Relaxed structures from a DFT study of these cases:
- (tert-butyl)(dimethylamino)dimethylsilane adsorbed on amorphous Si3N4 with 4.3 NH2 and 4.3 NH per nm²
- the reaction N-H* + SiMe2(tBu)(NMe2) → N-SiMe2(tBu)* + HNMe2 (SiMe2(tBu)(NMe2) = (tert-butyl)(dimethylamino)dimethylsilane) on amorphous Si3N4 with 4.3 NH2 and 4.3 NH per nm²

They can include metastable forms and reference structures, such as a clean host or a free molecule. Learned potentials proposed many of the starting structures, and made any amorphous part.

A slab (C8H49N47Si32), relaxed in r2SCAN+rVV10 with the first 39 atoms held:
136
Lattice="10.7284 0 0 0.5929 10.8538 0 0 0 30" pbc="T T F"
H 2.188 4.547 6
H 5.754 2.33 6.18
H 10.494 4.26 6.169
H 3.997 7.335 6.398
H 6.981 8.052 6.418
H 3.483 2.948 6.589
H 6.258 10.457 6.727
H 5.228 4.858 6.786
Si 1.007 4.578 6.898
H 1.956 8.568 7.009
H 10.335 1.802 7.178
N 3.734 6.919 7.282
Si 5.192 1.868 7.478
N 3.711 2.662 7.536
N 8.811 6.255 7.483
H 2.967 10.382 7.474
N 5.474 0.144 7.553
H 8.732 0.884 7.606
H 11.187 8.916 7.608
N 0.959 6.191 7.706
Si 7.428 7.49 7.714
N 8.138 0.096 7.828
Si 4.791 5.75 7.882
Si 2.231 7.385 7.867
N 10.335 8.554 8.019
N 1.193 3.546 8.276
Si 10.277 6.88 8.401
N 3.258 10.443 8.433
Si 10.619 2.415 8.501
N 6.178 6.616 8.522
Si 6.696 0.455 8.708
N 6.376 2.136 8.84
Si 2.89 3.427 8.774
Si 9.291 9.658 8.783
Si 8.696 4.95 8.914
N 7.897 8.588 8.904
N 9.094 3.269 8.985
N 3.942 4.813 9.137
N 2.371 7.853 9.543
Si 2.257 0.798 9.611
N 0.537 1.141 9.561
Si 3.471 9.264 9.641
Si 7.495 3.03 9.847
N 9.79 5.975 9.785
N 7.279 4.75 9.907
N 3.078 2.262 9.995
N 4.973 8.643 9.99
Si 6.622 8.932 10.007
Si 6.404 6.203 10.217
N 7.103 10.533 10.342
N 9.651 10.52 10.303
Si 3.921 5.076 10.825
N 3.398 10.568 10.814
Si 10.532 0.258 10.897
Si 2 7.068 11.113
N 6.937 7.641 11.144
N 4.995 6.274 11.225
N 2.305 5.334 11.289
Si 10.042 5.754 11.44
N 7.783 2.456 11.468
Si 8.435 10.296 11.488
Si 3.643 2.439 11.624
N 4.639 3.775 11.609
Si 4.78 7.948 11.629
N 0.965 9.664 11.597
N 10.508 4.114 11.785
N 0.408 7.036 11.755
N 3.079 8.014 12.141
N 4.72 1.249 12.241
N 10.471 1.347 12.27
Si 9.44 2.765 12.269
N 8.967 8.817 12.313
Si 4.326 10.702 12.284
Si 1.428 4.237 12.369
Si 10.643 8.552 12.407
Si 6.436 1.738 12.537
H 5.093 4.008 12.487
N 8.758 6.049 12.537
N 2.202 2.69 12.572
Si 7.889 7.499 12.562
N 5.222 9.286 12.694
Si 2.13 9.348 12.845
H 6.186 9.578 12.831
N 7.271 0.272 12.863
H 8.383 5.258 13.047
Si 1.253 1.385 13.265
N 2.907 10.818 13.337
N 6.242 2.811 13.847
H 8.198 10.851 13.775
N 9.08 3.209 13.914
N 0.846 8.787 13.856
N 1.323 4.843 14
N 6.959 7.418 13.992
H 1.02 5.809 14.074
H 7.048 3.307 14.205
H 6.211 8.05 14.224
H 9.805 3.82 14.281
H 5.517 2.638 14.524
H 2.189 4.75 14.518
H 8.975 2.43 14.555
H 0.901 8.23 14.703
H 7.385 7.006 14.807
N 0.826 1.654 14.91
H 9.605 6.377 15.131
H 0.667 2.614 15.184
H 9.663 9.537 15.448
H 1.487 1.226 15.544
H 2.8 6.941 16.117
H 2.514 9.364 16.109
C 9.554 6.244 16.215
H 8.188 9.084 16.319
C 9.256 9.289 16.433
H 10.147 5.361 16.458
H 8.518 6.008 16.476
H 1.551 5.915 16.84
N 1.103 7.969 16.809
H 1.038 10.07 16.759
C 2.053 6.88 16.922
C 1.758 9.263 16.899
Si 10.129 7.782 17.12
H 9.357 10.168 17.073
H 2.601 6.899 17.876
H 2.265 9.405 17.865
H 7.673 6.877 18.632
H 7.791 8.626 18.864
H 9.754 5.403 18.98
C 9.717 7.591 18.969
C 8.2 7.663 19.18
H 0.584 6.144 19.362
H 10.055 9.705 19.435
C 10.231 6.244 19.488
H 0.75 8.683 19.659
C 10.391 8.717 19.76
H 7.959 7.535 20.242
H 10.018 6.143 20.56
H 10.154 8.627 20.827

A slab (C8H49N47Si32), relaxed in r2SCAN+rVV10 with the first 39 atoms held:
136
Lattice="10.7284 0 0 0.5929 10.8538 0 0 0 30" pbc="T T F"
H 2.188 4.547 6
H 5.754 2.33 6.18
H 10.494 4.26 6.169
H 3.997 7.335 6.398
H 6.981 8.052 6.418
H 3.483 2.948 6.589
H 6.258 10.457 6.727
H 5.228 4.858 6.786
Si 1.007 4.578 6.898
H 1.956 8.568 7.009
H 10.335 1.802 7.178
N 3.734 6.919 7.282
Si 5.192 1.868 7.478
N 3.711 2.662 7.536
N 8.811 6.255 7.483
H 2.967 10.382 7.474
N 5.474 0.144 7.553
H 8.732 0.884 7.606
H 11.187 8.916 7.608
N 0.959 6.191 7.706
Si 7.428 7.49 7.714
N 8.138 0.096 7.828
Si 4.791 5.75 7.882
Si 2.231 7.385 7.867
N 10.335 8.554 8.019
N 1.193 3.546 8.276
Si 10.277 6.88 8.401
N 3.258 10.443 8.433
Si 10.619 2.415 8.501
N 6.178 6.616 8.522
Si 6.696 0.455 8.708
N 6.376 2.136 8.84
Si 2.89 3.427 8.774
Si 9.291 9.658 8.783
Si 8.696 4.95 8.914
N 7.897 8.588 8.904
N 9.094 3.269 8.985
N 3.942 4.813 9.137
N 2.371 7.853 9.543
Si 2.266 0.795 9.616
N 0.545 1.138 9.556
Si 3.488 9.26 9.63
Si 7.497 3.029 9.834
N 9.795 5.969 9.786
N 7.276 4.741 9.894
N 3.074 2.263 10.002
N 4.982 8.624 10.001
Si 6.639 8.919 10.041
Si 6.424 6.2 10.218
N 7.103 10.533 10.343
N 9.649 10.531 10.305
Si 3.92 5.092 10.826
N 3.434 10.56 10.808
Si 10.53 0.268 10.888
Si 1.968 7.066 11.103
N 7.029 7.595 11.112
N 5.012 6.28 11.244
N 2.296 5.343 11.285
N 7.793 2.448 11.447
Si 10.031 5.745 11.443
Si 8.431 10.351 11.501
Si 3.648 2.447 11.631
N 4.628 3.787 11.598
Si 4.709 7.94 11.62
N 0.975 9.684 11.601
N 10.516 4.107 11.79
N 0.384 7.05 11.758
N 3.038 7.994 12.139
N 4.739 1.27 12.254
N 10.478 1.354 12.258
Si 9.432 2.77 12.254
N 8.979 8.875 12.34
Si 4.381 10.704 12.267
Si 1.441 4.252 12.38
Si 10.648 8.58 12.408
Si 6.449 1.778 12.538
H 5.099 3.998 12.475
N 8.723 6.03 12.514
Si 7.939 7.53 12.543
N 2.212 2.697 12.591
N 5.255 9.272 12.601
Si 2.151 9.366 12.834
N 7.38 0.388 12.897
Si 1.26 1.389 13.226
H 8.607 5.346 13.254
N 2.944 10.833 13.317
H 5.825 9.135 13.43
H 7.835 10.661 13.711
N 6.247 2.924 13.779
N 9.033 3.213 13.894
N 0.862 8.813 13.868
H 7.022 3.519 14.033
N 1.468 4.952 13.963
H 5.303 5.484 14.148
H 1.049 5.868 14.057
N 7.148 7.759 14.07
H 8.584 2.472 14.421
H 9.886 3.446 14.393
H 6.554 7.023 14.429
H 5.558 2.862 14.516
H 3.605 5.42 14.585
H 0.975 8.133 14.606
H 1.166 4.343 14.713
N 0.735 1.767 14.835
H 7.797 8.037 14.796
C 4.587 5.764 14.926
H 4.527 6.856 14.966
H 10.619 1.267 15.085
H 3.068 3.399 15.439
H 1.434 1.544 15.532
H 3.815 1.801 15.493
C 3.626 2.714 16.078
H 7.521 4.861 16.218
N 4.872 3.314 16.511
Si 5.066 5.042 16.577
H 2.379 6.433 16.563
H 5.923 1.504 16.672
H 7.075 6.452 16.835
H 2.985 2.428 16.929
C 6.876 5.382 16.932
C 5.679 2.388 17.278
H 2.139 4.848 17.301
H 4.404 7.894 17.26
C 2.519 5.857 17.482
H 6.618 2.85 17.585
H 7.184 5.091 17.938
C 3.987 5.847 17.926
H 5.163 2.032 18.183
C 4.438 7.291 18.173
H 1.891 6.31 18.26
H 5.456 7.336 18.568
H 3.78 7.774 18.906
H 3.752 4.021 19.097
C 4.112 5.045 19.225
H 5.146 4.994 19.578
H 3.518 5.508 20.022

A slab (C8H49N47Si32), relaxed in r2SCAN+rVV10 with the first 39 atoms held:
136
Lattice="10.7284 0 0 0.5929 10.8538 0 0 0 30" pbc="T T F"
H 2.188 4.547 6
H 5.754 2.33 6.18
H 10.494 4.26 6.169
H 3.997 7.335 6.398
H 6.981 8.052 6.418
H 3.483 2.948 6.589
H 6.258 10.457 6.727
H 5.228 4.858 6.786
Si 1.007 4.578 6.898
H 1.956 8.568 7.009
H 10.335 1.802 7.178
N 3.734 6.919 7.282
Si 5.192 1.868 7.478
N 3.711 2.662 7.536
N 8.811 6.255 7.483
H 2.967 10.382 7.474
N 5.474 0.144 7.553
H 8.732 0.884 7.606
H 11.187 8.916 7.608
N 0.959 6.191 7.706
Si 7.428 7.49 7.714
N 8.138 0.096 7.828
Si 4.791 5.75 7.882
Si 2.231 7.385 7.867
N 10.335 8.554 8.019
N 1.193 3.546 8.276
Si 10.277 6.88 8.401
N 3.258 10.443 8.433
Si 10.619 2.415 8.501
N 6.178 6.616 8.522
Si 6.696 0.455 8.708
N 6.376 2.136 8.84
Si 2.89 3.427 8.774
Si 9.291 9.658 8.783
Si 8.696 4.95 8.914
N 7.897 8.588 8.904
N 9.094 3.269 8.985
N 3.942 4.813 9.137
N 2.371 7.853 9.543
Si 2.256 0.796 9.614
N 0.534 1.137 9.565
Si 3.484 9.261 9.632
Si 7.497 3.029 9.837
N 9.805 5.958 9.787
N 7.272 4.738 9.887
N 3.076 2.26 9.994
N 4.979 8.636 10.02
Si 6.642 8.91 10.041
Si 6.427 6.199 10.216
N 7.097 10.528 10.343
N 9.64 10.517 10.321
Si 3.915 5.105 10.82
N 3.413 10.561 10.809
Si 10.52 0.267 10.903
Si 1.956 7.073 11.106
N 7.055 7.581 11.083
N 5.013 6.286 11.244
N 2.289 5.352 11.269
N 7.789 2.459 11.459
Si 10.03 5.742 11.451
Si 8.414 10.337 11.512
Si 3.652 2.452 11.616
N 4.631 3.797 11.593
Si 4.701 7.941 11.628
N 0.953 9.68 11.62
N 10.529 4.114 11.839
N 11.098 7.058 11.766
N 4.735 1.27 12.235
N 3.03 7.994 12.151
N 10.48 1.355 12.277
Si 9.433 2.776 12.281
Si 4.37 10.709 12.255
Si 1.468 4.266 12.398
Si 10.618 8.577 12.432
N 8.936 8.866 12.394
Si 6.444 1.779 12.537
H 5.074 4.043 12.47
N 8.703 6.003 12.5
N 2.225 2.698 12.575
Si 7.901 7.495 12.555
N 5.275 9.284 12.592
Si 2.135 9.366 12.844
N 7.379 0.396 12.901
Si 1.272 1.405 13.227
H 8.63 5.336 13.261
N 2.943 10.828 13.322
H 5.548 9.083 13.545
H 7.764 10.649 13.686
N 6.195 2.84 13.855
N 8.999 3.192 13.917
N 0.849 8.815 13.884
N 1.616 4.982 13.958
N 7.008 7.528 14.021
H 1.293 5.934 14.063
H 6.89 3.498 14.171
H 5.317 2.864 14.345
H 8.554 2.427 14.415
H 9.848 3.411 14.431
H 6.736 6.654 14.446
H 0.946 8.148 14.637
H 1.334 4.41 14.743
H 7.201 8.231 14.729
N 0.81 1.867 14.83
H 9.519 10.703 15.141
H 10.766 1.33 15.205
H 5.627 10.713 15.229
H 1.583 1.792 15.482
H 9.399 7.664 15.641
H 6.51 0.7 15.714
C 6.344 10.847 16.05
H 5.19 8.458 16.064
C 9.597 10.776 16.23
N 6.938 9.572 16.424
H 8.76 0.942 16.539
H 10.643 10.585 16.483
C 9.259 7.79 16.717
H 5.198 0.459 16.88
C 5.917 8.635 16.866
H 8.628 6.97 17.067
H 6.361 7.673 17.13
Si 8.554 9.484 17.084
H 10.233 7.679 17.201
H 5.36 9.005 17.74
H 7.431 1.045 18.747
H 9.836 0.142 18.958
C 8.599 9.794 18.966
H 6.668 10.811 19.064
H 10.717 9.264 19.166
C 7.125 0.15 19.297
C 10.037 10.083 19.414
H 7.054 8.321 19.467
H 8.702 7.691 19.562
C 8.082 8.573 19.737
H 7.187 0.386 20.367
H 10.071 10.217 20.502
H 8.096 8.776 20.815

A slab (C8H49N47Si32), relaxed in r2SCAN+rVV10 with the first 39 atoms held:
136
Lattice="10.7284 0 0 0.5929 10.8538 0 0 0 30" pbc="T T F"
H 2.188 4.547 6
H 5.754 2.33 6.18
H 10.494 4.26 6.169
H 3.997 7.335 6.398
H 6.981 8.052 6.418
H 3.483 2.948 6.589
H 6.258 10.457 6.727
H 5.228 4.858 6.786
Si 1.007 4.578 6.898
H 1.956 8.568 7.009
H 10.335 1.802 7.178
N 3.734 6.919 7.282
Si 5.192 1.868 7.478
N 3.711 2.662 7.536
N 8.811 6.255 7.483
H 2.967 10.382 7.474
N 5.474 0.144 7.553
H 8.732 0.884 7.606
H 11.187 8.916 7.608
N 0.959 6.191 7.706
Si 7.428 7.49 7.714
N 8.138 0.096 7.828
Si 4.791 5.75 7.882
Si 2.231 7.385 7.867
N 10.335 8.554 8.019
N 1.193 3.546 8.276
Si 10.277 6.88 8.401
N 3.258 10.443 8.433
Si 10.619 2.415 8.501
N 6.178 6.616 8.522
Si 6.696 0.455 8.708
N 6.376 2.136 8.84
Si 2.89 3.427 8.774
Si 9.291 9.658 8.783
Si 8.696 4.95 8.914
N 7.897 8.588 8.904
N 9.094 3.269 8.985
N 3.942 4.813 9.137
N 2.371 7.853 9.543
Si 2.256 0.797 9.612
N 0.536 1.139 9.561
Si 3.472 9.263 9.64
Si 7.495 3.031 9.846
N 9.791 5.976 9.784
N 7.279 4.75 9.905
N 3.076 2.261 9.996
N 4.974 8.641 9.989
Si 6.622 8.932 10.007
Si 6.405 6.203 10.217
N 7.103 10.533 10.342
N 9.652 10.518 10.305
Si 3.923 5.075 10.826
N 3.396 10.566 10.814
Si 10.53 0.262 10.9
Si 2.001 7.068 11.112
N 6.935 7.642 11.145
N 4.995 6.273 11.226
N 2.307 5.334 11.292
Si 10.043 5.754 11.438
N 7.785 2.458 11.467
Si 8.434 10.293 11.488
Si 3.644 2.439 11.624
N 4.641 3.773 11.608
Si 4.786 7.946 11.63
N 0.958 9.67 11.615
N 10.51 4.114 11.779
N 0.41 7.036 11.757
N 3.079 8.014 12.137
N 4.722 1.248 12.238
N 10.473 1.351 12.27
Si 9.441 2.768 12.267
N 8.966 8.815 12.313
Si 4.329 10.701 12.282
Si 1.426 4.237 12.368
Si 10.64 8.55 12.413
Si 6.437 1.74 12.534
H 5.093 4.003 12.489
N 8.758 6.045 12.531
N 2.204 2.693 12.574
Si 7.889 7.495 12.565
N 5.222 9.283 12.692
Si 2.134 9.346 12.846
N 7.266 0.268 12.864
H 6.185 9.564 12.852
H 8.394 5.254 13.048
Si 1.258 1.389 13.269
N 2.907 10.818 13.335
H 7.643 0.027 13.768
N 6.241 2.821 13.839
N 9.083 3.214 13.913
N 0.851 8.777 13.871
N 1.299 4.838 14
N 6.979 7.394 14
H 0.951 5.788 14.066
H 7.055 3.309 14.193
H 9.832 3.799 14.275
H 6.247 8.008 14.326
H 8.982 2.429 14.547
H 5.547 2.605 14.537
H 2.16 4.779 14.531
H 0.947 8.115 14.627
H 7.403 6.902 14.771
N 0.827 1.665 14.908
H 3.644 7.626 14.864
H 5.85 10.726 14.979
H 0.739 2.623 15.216
H 3.507 9.279 15.469
H 1.376 1.132 15.566
C 3.696 8.248 15.769
H 5.253 6.101 15.874
C 4.983 0.112 16.009
H 3.959 0.491 15.989
H 8.046 8.957 16.149
H 5.635 0.92 16.351
H 2.88 7.93 16.44
N 4.998 8.119 16.393
C 5.277 6.747 16.763
Si 5.824 9.47 17.106
H 6.265 6.656 17.217
C 7.656 9.085 17.162
H 4.541 6.349 17.479
H 8.202 9.912 17.624
H 7.899 8.185 17.731
H 2.783 0.006 18.156
H 3.172 9.14 18.507
H 4.995 1.17 18.765
C 3.679 10.053 18.829
C 5.201 9.873 18.861
H 6.345 0.232 19.418
C 5.254 0.307 19.383
H 5.095 7.778 19.483
C 5.543 8.719 19.811
H 3.304 10.304 19.829
H 6.622 8.568 19.895
H 4.909 0.518 20.403
H 5.162 8.93 20.818

A slab (C8H49N47Si32), relaxed in r2SCAN+rVV10 with the first 39 atoms held:
136
Lattice="10.7284 0 0 0.5929 10.8538 0 0 0 30" pbc="T T F"
H 2.188 4.547 6
H 5.754 2.33 6.18
H 10.494 4.26 6.169
H 3.997 7.335 6.398
H 6.981 8.052 6.418
H 3.483 2.948 6.589
H 6.258 10.457 6.727
H 5.228 4.858 6.786
Si 1.007 4.578 6.898
H 1.956 8.568 7.009
H 10.335 1.802 7.178
N 3.734 6.919 7.282
Si 5.192 1.868 7.478
N 3.711 2.662 7.536
N 8.811 6.255 7.483
H 2.967 10.382 7.474
N 5.474 0.144 7.553
H 8.732 0.884 7.606
H 11.187 8.916 7.608
N 0.959 6.191 7.706
Si 7.428 7.49 7.714
N 8.138 0.096 7.828
Si 4.791 5.75 7.882
Si 2.231 7.385 7.867
N 10.335 8.554 8.019
N 1.193 3.546 8.276
Si 10.277 6.88 8.401
N 3.258 10.443 8.433
Si 10.619 2.415 8.501
N 6.178 6.616 8.522
Si 6.696 0.455 8.708
N 6.376 2.136 8.84
Si 2.89 3.427 8.774
Si 9.291 9.658 8.783
Si 8.696 4.95 8.914
N 7.897 8.588 8.904
N 9.094 3.269 8.985
N 3.942 4.813 9.137
N 2.371 7.853 9.543
Si 2.266 0.795 9.616
N 0.545 1.138 9.556
Si 3.488 9.26 9.63
Si 7.496 3.029 9.835
N 9.795 5.969 9.786
N 7.276 4.741 9.895
N 3.075 2.263 10.002
N 4.982 8.624 10.001
Si 6.639 8.92 10.041
Si 6.424 6.2 10.218
N 7.104 10.533 10.342
N 9.649 10.531 10.305
Si 3.92 5.091 10.826
N 3.434 10.56 10.808
Si 10.531 0.268 10.888
Si 1.97 7.066 11.103
N 7.027 7.596 11.113
N 5.012 6.28 11.243
N 2.297 5.342 11.287
N 7.791 2.449 11.448
Si 10.032 5.745 11.443
Si 8.432 10.351 11.501
Si 3.648 2.447 11.63
N 4.631 3.786 11.597
Si 4.711 7.94 11.62
N 0.976 9.684 11.6
N 10.515 4.105 11.787
N 0.385 7.049 11.759
N 3.039 7.994 12.138
N 4.739 1.27 12.254
N 10.479 1.354 12.258
Si 9.431 2.77 12.254
N 8.98 8.874 12.339
Si 4.381 10.704 12.268
Si 1.438 4.251 12.38
Si 10.649 8.579 12.407
Si 6.449 1.777 12.539
H 5.101 3.999 12.473
N 8.726 6.032 12.516
Si 7.939 7.531 12.543
N 2.214 2.698 12.592
N 5.254 9.273 12.602
Si 2.152 9.366 12.833
N 7.381 0.387 12.896
Si 1.261 1.389 13.225
H 8.6 5.342 13.248
N 2.945 10.833 13.317
H 5.831 9.137 13.426
H 7.84 10.66 13.712
N 6.245 2.917 13.786
N 9.031 3.213 13.893
N 0.863 8.812 13.868
N 1.452 4.949 13.964
H 7.015 3.513 14.052
H 5.283 5.488 14.112
H 1.017 5.856 14.06
N 7.145 7.76 14.068
H 8.584 2.469 14.419
H 9.884 3.446 14.392
H 6.536 7.031 14.414
H 5.536 2.863 14.504
H 3.585 5.428 14.549
H 0.978 8.132 14.605
H 1.159 4.332 14.712
N 0.739 1.77 14.834
H 7.793 8.017 14.801
C 4.565 5.785 14.881
H 4.498 6.878 14.889
H 10.63 1.26 15.092
H 3.066 3.419 15.44
H 1.444 1.561 15.529
H 3.843 1.835 15.521
C 3.632 2.753 16.092
H 7.501 4.961 16.193
N 4.861 3.381 16.53
H 2.272 6.29 16.524
Si 5.043 5.112 16.553
H 5.941 1.591 16.724
H 7.034 6.548 16.802
H 2.988 2.465 16.94
C 6.849 5.476 16.904
H 4.169 7.965 17.047
C 5.679 2.481 17.315
H 2.163 4.777 17.425
C 2.479 5.822 17.49
H 6.608 2.962 17.62
H 7.161 5.194 17.912
C 3.958 5.948 17.876
C 4.311 7.435 17.994
H 5.165 2.129 18.222
H 1.848 6.309 18.243
H 5.345 7.586 18.313
H 3.665 7.92 18.736
H 3.923 4.203 19.188
C 4.182 5.264 19.229
H 5.221 5.342 19.558
H 3.558 5.728 20.003

A slab (C8H49N47Si32), relaxed in r2SCAN+rVV10 with the first 39 atoms held:
136
Lattice="10.7284 0 0 0.5929 10.8538 0 0 0 30" pbc="T T F"
H 2.188 4.547 6
H 5.754 2.33 6.18
H 10.494 4.26 6.169
H 3.997 7.335 6.398
H 6.981 8.052 6.418
H 3.483 2.948 6.589
H 6.258 10.457 6.727
H 5.228 4.858 6.786
Si 1.007 4.578 6.898
H 1.956 8.568 7.009
H 10.335 1.802 7.178
N 3.734 6.919 7.282
Si 5.192 1.868 7.478
N 3.711 2.662 7.536
N 8.811 6.255 7.483
H 2.967 10.382 7.474
N 5.474 0.144 7.553
H 8.732 0.884 7.606
H 11.187 8.916 7.608
N 0.959 6.191 7.706
Si 7.428 7.49 7.714
N 8.138 0.096 7.828
Si 4.791 5.75 7.882
Si 2.231 7.385 7.867
N 10.335 8.554 8.019
N 1.193 3.546 8.276
Si 10.277 6.88 8.401
N 3.258 10.443 8.433
Si 10.619 2.415 8.501
N 6.178 6.616 8.522
Si 6.696 0.455 8.708
N 6.376 2.136 8.84
Si 2.89 3.427 8.774
Si 9.291 9.658 8.783
Si 8.696 4.95 8.914
N 7.897 8.588 8.904
N 9.094 3.269 8.985
N 3.942 4.813 9.137
N 2.371 7.853 9.543
Si 2.26 0.795 9.616
N 0.538 1.137 9.563
Si 3.485 9.261 9.629
Si 7.496 3.029 9.838
N 9.802 5.96 9.787
N 7.274 4.74 9.892
N 3.077 2.26 9.995
N 4.98 8.626 9.998
Si 6.639 8.917 10.04
Si 6.424 6.199 10.215
N 7.101 10.53 10.345
N 9.644 10.516 10.318
Si 3.916 5.099 10.822
N 3.424 10.558 10.808
Si 10.523 0.267 10.9
Si 1.96 7.07 11.098
N 7.039 7.588 11.097
N 5.012 6.284 11.249
N 2.289 5.348 11.261
Si 10.039 5.742 11.449
N 7.786 2.459 11.459
Si 8.422 10.337 11.513
Si 3.651 2.447 11.62
N 4.627 3.794 11.598
Si 4.699 7.945 11.612
N 0.961 9.684 11.62
N 10.527 4.11 11.823
N 11.107 7.057 11.755
N 3.032 7.993 12.138
N 4.739 1.269 12.239
N 10.476 1.355 12.272
Si 9.432 2.775 12.274
Si 4.376 10.705 12.262
Si 1.465 4.261 12.387
Si 10.635 8.574 12.428
N 8.956 8.862 12.382
Si 6.447 1.775 12.544
H 5.081 4.024 12.476
N 8.731 6.024 12.516
Si 7.918 7.505 12.543
N 2.219 2.691 12.575
N 5.265 9.278 12.582
Si 2.143 9.365 12.844
N 7.383 0.391 12.901
Si 1.268 1.397 13.224
H 8.584 5.319 13.23
N 2.943 10.831 13.318
H 5.746 9.12 13.461
H 7.846 10.67 13.721
N 6.19 2.858 13.841
N 9.005 3.206 13.907
N 1.611 4.966 13.944
N 0.862 8.797 13.882
N 7.022 7.618 14.033
H 1.35 5.928 14.099
H 6.901 3.483 14.187
H 6.342 6.885 14.205
H 8.557 2.453 14.419
H 5.357 2.808 14.405
H 9.851 3.439 14.42
H 0.981 8.105 14.608
H 1.366 4.391 14.738
H 3.629 7.683 14.669
N 0.787 1.827 14.835
H 7.612 7.696 14.852
H 10.727 1.287 15.172
H 3.754 4.778 15.311
H 1.544 1.706 15.499
C 3.812 8.034 15.69
H 4.857 8.349 15.742
H 3.201 8.925 15.85
H 5.308 5.276 16.003
C 4.257 5.079 16.235
H 10.966 4.959 16.711
H 10.627 7.371 16.701
H 4.236 4.246 16.942
Si 3.466 6.646 16.888
H 1.846 4.304 17.044
N 1.745 6.401 16.972
H 1.267 8.45 16.998
C 1.159 5.115 17.289
C 0.833 7.487 17.269
H 6.177 7.624 17.749
H 6.082 5.947 18.303
H 0.557 7.527 18.336
H 4.228 9.241 18.281
H 0.892 5.022 18.353
C 5.755 6.967 18.517
C 4.228 7.075 18.584
C 3.85 8.503 18.993
H 2.767 8.633 19.07
H 3.923 5.058 19.384
H 6.2 7.262 19.475
C 3.698 6.097 19.638
H 2.615 6.185 19.754
H 4.277 8.742 19.975
H 4.153 6.301 20.615

A slab (C6H42N46Si32), relaxed in r2SCAN+rVV10 with the first 39 atoms held:
126
Lattice="10.7284 0 0 0.5929 10.8538 0 0 0 30" pbc="T T F"
H 2.188 4.547 6
H 5.754 2.33 6.18
H 10.494 4.26 6.169
H 3.997 7.335 6.398
H 6.981 8.052 6.418
H 3.483 2.948 6.589
H 6.258 10.457 6.727
H 5.228 4.858 6.786
Si 1.007 4.578 6.898
H 1.956 8.568 7.009
H 10.335 1.802 7.178
N 3.734 6.919 7.282
Si 5.192 1.868 7.478
N 3.711 2.662 7.536
N 8.811 6.255 7.483
H 2.967 10.382 7.474
N 5.474 0.144 7.553
H 8.732 0.884 7.606
H 11.187 8.916 7.608
N 0.959 6.191 7.706
Si 7.428 7.49 7.714
N 8.138 0.096 7.828
Si 4.791 5.75 7.882
Si 2.231 7.385 7.867
N 10.335 8.554 8.019
N 1.193 3.546 8.276
Si 10.277 6.88 8.401
N 3.258 10.443 8.433
Si 10.619 2.415 8.501
N 6.178 6.616 8.522
Si 6.696 0.455 8.708
N 6.376 2.136 8.84
Si 2.89 3.427 8.774
Si 9.291 9.658 8.783
Si 8.696 4.95 8.914
N 7.897 8.588 8.904
N 9.094 3.269 8.985
N 3.942 4.813 9.137
N 2.371 7.853 9.543
Si 2.253 0.797 9.611
N 0.533 1.142 9.566
Si 3.471 9.263 9.636
Si 7.492 3.033 9.844
N 9.797 5.969 9.79
N 7.276 4.75 9.899
N 3.074 2.262 9.994
N 4.975 8.642 9.982
Si 6.625 8.93 10.01
Si 6.409 6.204 10.22
N 7.103 10.532 10.341
N 9.649 10.515 10.304
Si 3.915 5.084 10.822
N 3.392 10.564 10.809
Si 10.522 0.263 10.901
Si 1.997 7.074 11.111
N 4.996 6.276 11.228
N 6.941 7.641 11.151
N 2.299 5.344 11.275
N 7.771 2.462 11.466
Si 10.052 5.749 11.452
Si 8.434 10.292 11.491
Si 3.641 2.44 11.621
N 4.633 3.78 11.609
Si 4.773 7.951 11.615
N 0.958 9.677 11.616
N 10.529 4.111 11.82
N 0.411 7.044 11.762
N 3.076 8.021 12.137
N 4.719 1.244 12.222
N 10.451 1.351 12.277
Si 9.423 2.784 12.272
N 8.969 8.819 12.323
Si 4.321 10.706 12.273
Si 1.464 4.262 12.399
Si 10.642 8.555 12.417
Si 6.426 1.74 12.526
H 5.031 4.046 12.501
N 8.745 6.037 12.519
N 2.209 2.686 12.576
Si 7.894 7.492 12.578
N 5.217 9.288 12.682
Si 2.137 9.359 12.846
H 6.182 9.58 12.809
N 7.274 0.284 12.856
H 8.512 5.275 13.148
Si 1.244 1.401 13.231
N 2.909 10.835 13.326
H 8.139 10.829 13.776
N 6.213 2.74 13.892
N 8.987 3.25 13.888
N 0.857 8.797 13.876
N 1.607 4.973 13.956
N 6.986 7.498 14.026
H 6.092 7.977 13.969
H 6.788 3.538 14.104
H 1.332 5.937 14.073
H 8.45 2.578 14.424
H 5.335 2.731 14.385
H 9.825 3.466 14.42
H 0.953 8.136 14.632
N 0.76 1.848 14.832
H 1.356 4.41 14.757
H 10.696 1.321 15.178
H 9.742 6.551 15.178
H 6.517 10.079 15.222
H 1.512 1.747 15.504
H 4.657 8.434 15.627
H 7.467 4.715 15.742
Si 7.409 7.176 15.678
H 9.664 8.239 15.702
H 5.797 5.289 15.876
C 9.266 7.239 15.885
C 6.825 5.474 16.198
C 6.916 9.905 16.224
H 7.999 10.064 16.198
C 5.029 8.333 16.652
C 6.552 8.505 16.734
H 9.557 6.931 16.892
H 6.489 10.672 16.883
H 4.708 7.361 17.035
H 4.53 9.106 17.249
H 6.873 5.33 17.28
C 6.997 8.373 18.195
H 8.072 8.538 18.306
H 6.763 7.389 18.608
H 6.485 9.118 18.815
